Relaxed surfaces of ZrO2 (P21/m)

Miller indices refer to the conventional cell with roughly a = 3.9 Å, b = 3.4 Å, c = 5.5 Å, beta = 107.5°. A slab's termination, or an adsorbate's site, needn't be the most stable one. Unless it was free, the lattice is the bulk crystal's, which may come from another functional.

A (001) slab (12 O and 6 Zr atoms), relaxed in r2SCAN:
18
Lattice="3.4931 0 0 0 3.8419 0 0 0 30.0162" pbc="T T F"
O 0.873 0.945 7.473
Zr 2.62 0.942 8.457
O 2.62 2.862 9.267
O 0.873 0.916 10.106
Zr 0.873 2.876 10.932
O 2.62 2.426 11.907
O 0.873 0.142 12.797
Zr 2.62 3.521 13.78
O 2.62 1.636 14.65
O 0.873 3.504 15.366
Zr 0.873 1.619 16.236
O 2.62 1.156 17.219
O 0.873 2.714 18.109
Zr 2.62 2.264 19.084
O 2.62 0.382 19.91
O 0.873 2.279 20.75
Zr 0.873 0.357 21.559
O 2.62 0.354 22.543

A (100) slab (16 O and 8 Zr atoms), relaxed in r2SCAN:
24
Lattice="3.4931 0 0 0 5.4375 0 0 0 28.1809" pbc="T T F"
O 2.62 2.705 7.511
O 2.62 5.21 7.582
Zr 0.873 3.882 7.958
Zr 2.62 1.22 9.024
O 0.873 2.388 9.336
O 0.873 5.233 9.5
O 2.62 0.965 11.215
O 2.62 3.81 11.352
Zr 0.873 4.9 11.626
Zr 2.62 2.278 12.827
O 0.873 3.369 13.098
O 0.873 0.778 13.218
O 2.62 1.918 14.963
O 2.62 4.764 15.083
Zr 0.873 0.418 15.354
Zr 2.62 3.233 16.555
O 0.873 4.323 16.829
O 0.873 1.73 16.965
O 2.62 2.9 18.681
O 2.62 0.308 18.845
Zr 0.873 1.475 19.157
Zr 2.62 4.251 20.223
O 0.873 2.923 20.598
O 0.873 5.428 20.669

A (20-1) slab (24 O and 12 Zr atoms), relaxed in r2SCAN:
36
Lattice="3.4931 0 0 0 10.6529 0 0 0 26.0115" pbc="T T F"
O 2.62 2.81 7.406
O 0.873 10.469 8.15
Zr 0.873 3.884 8.257
O 2.62 5.225 8.322
Zr 2.62 1.03 8.468
O 0.873 2.138 9.213
O 2.62 8.188 9.276
Zr 0.873 9.114 9.924
O 0.873 4.657 10.139
Zr 2.62 6.171 10.179
O 2.62 10.639 10.249
O 0.873 7.145 10.75
O 2.62 2.592 11.403
O 0.873 9.717 11.948
Zr 0.873 3.517 11.959
O 2.62 5.112 12.097
Zr 2.62 0.626 12.246
O 0.873 1.534 12.845
O 2.62 7.714 13.167
Zr 0.873 8.622 13.765
O 0.873 4.136 13.914
Zr 2.62 5.731 14.052
O 2.62 10.184 14.064
O 0.873 6.656 14.609
O 2.62 2.103 15.262
Zr 0.873 3.077 15.833
O 0.873 9.262 15.763
O 2.62 4.591 15.872
Zr 2.62 0.134 16.088
O 0.873 1.06 16.736
O 2.62 7.11 16.798
Zr 0.873 8.218 17.544
O 0.873 4.023 17.69
Zr 2.62 5.364 17.754
O 2.62 9.431 17.861
O 0.873 6.438 18.606

A (10-3) slab (24 O and 12 Zr atoms), relaxed in r2SCAN:
36
Lattice="3.4931 0 0 0 11.5366 0 0 0 27.3039" pbc="T T F"
O 2.62 1.413 7.748
Zr 0.873 1.78 8.657
O 0.873 3.874 8.753
O 2.62 9.329 9.378
Zr 2.62 4.348 10.011
O 0.873 0.295 10.174
O 2.62 2.328 10.203
Zr 0.873 9.742 10.276
O 2.62 6.229 10.856
O 0.873 4.4 11.253
Zr 2.62 0.98 11.738
O 2.62 10.429 11.776
O 0.873 8.381 11.858
Zr 0.873 6.268 12.124
O 0.873 1.036 12.787
O 2.62 2.824 12.937
Zr 2.62 9.099 13.326
O 2.62 6.925 13.395
O 0.873 5.074 13.909
Zr 0.873 2.9 13.978
O 0.873 9.175 14.367
O 2.62 10.963 14.517
Zr 2.62 5.731 15.18
O 2.62 3.618 15.446
O 0.873 1.57 15.528
Zr 0.873 11.019 15.566
O 2.62 7.599 16.051
O 0.873 5.77 16.448
Zr 2.62 2.257 17.028
O 2.62 0.167 17.13
O 0.873 9.671 17.101
Zr 0.873 7.651 17.293
O 0.873 2.67 17.926
O 2.62 8.126 18.551
Zr 2.62 10.219 18.647
O 0.873 10.586 19.556

A (21-1) slab (28 O and 14 Zr atoms), relaxed in r2SCAN:
42
Lattice="6.4628 0 0 -1.931 6.5596 0 0 0 26.2538" pbc="T T F"
O 4.238 6.156 6.778
O 4.816 2.848 7.503
Zr 5.942 1.247 7.76
O 2.137 4.505 7.847
Zr 4.118 4.622 8.094
O 1.173 1.861 8.559
O -0.45 5.089 8.977
O 5.848 0.109 9.421
Zr 1.211 3.878 9.414
Zr 1.653 0.294 10.111
O 3.281 4.154 10.13
O 3.505 1.218 10.334
O 1.071 5.393 10.887
O 1.339 2.444 11.107
Zr 2.881 6.231 11.175
Zr 3.526 2.763 11.73
O -1.347 6.556 11.818
O -1.05 3.614 12.034
O 4.833 1.231 12.503
Zr 0.238 2.107 12.821
O 3.223 4.839 12.771
Zr -1.037 5.141 13.433
O 2.441 2.409 13.482
O 0.831 6.017 13.751
O 0.251 3.634 14.219
O 0.548 0.691 14.436
Zr 2.138 4.485 14.523
Zr 2.782 1.016 15.079
O 4.325 4.803 15.147
O 4.593 1.854 15.366
O 2.159 6.03 15.92
Zr 5.942 0.394 16.143
O 2.382 3.093 16.124
O 1.747 0.578 16.833
Zr 4.453 3.369 16.839
O -0.349 2.158 17.276
O 4.491 5.387 17.695
Zr 1.546 2.626 18.159
O 3.527 2.743 18.406
Zr -0.278 6 18.494
O 0.847 4.399 18.751
O 1.426 1.092 19.476
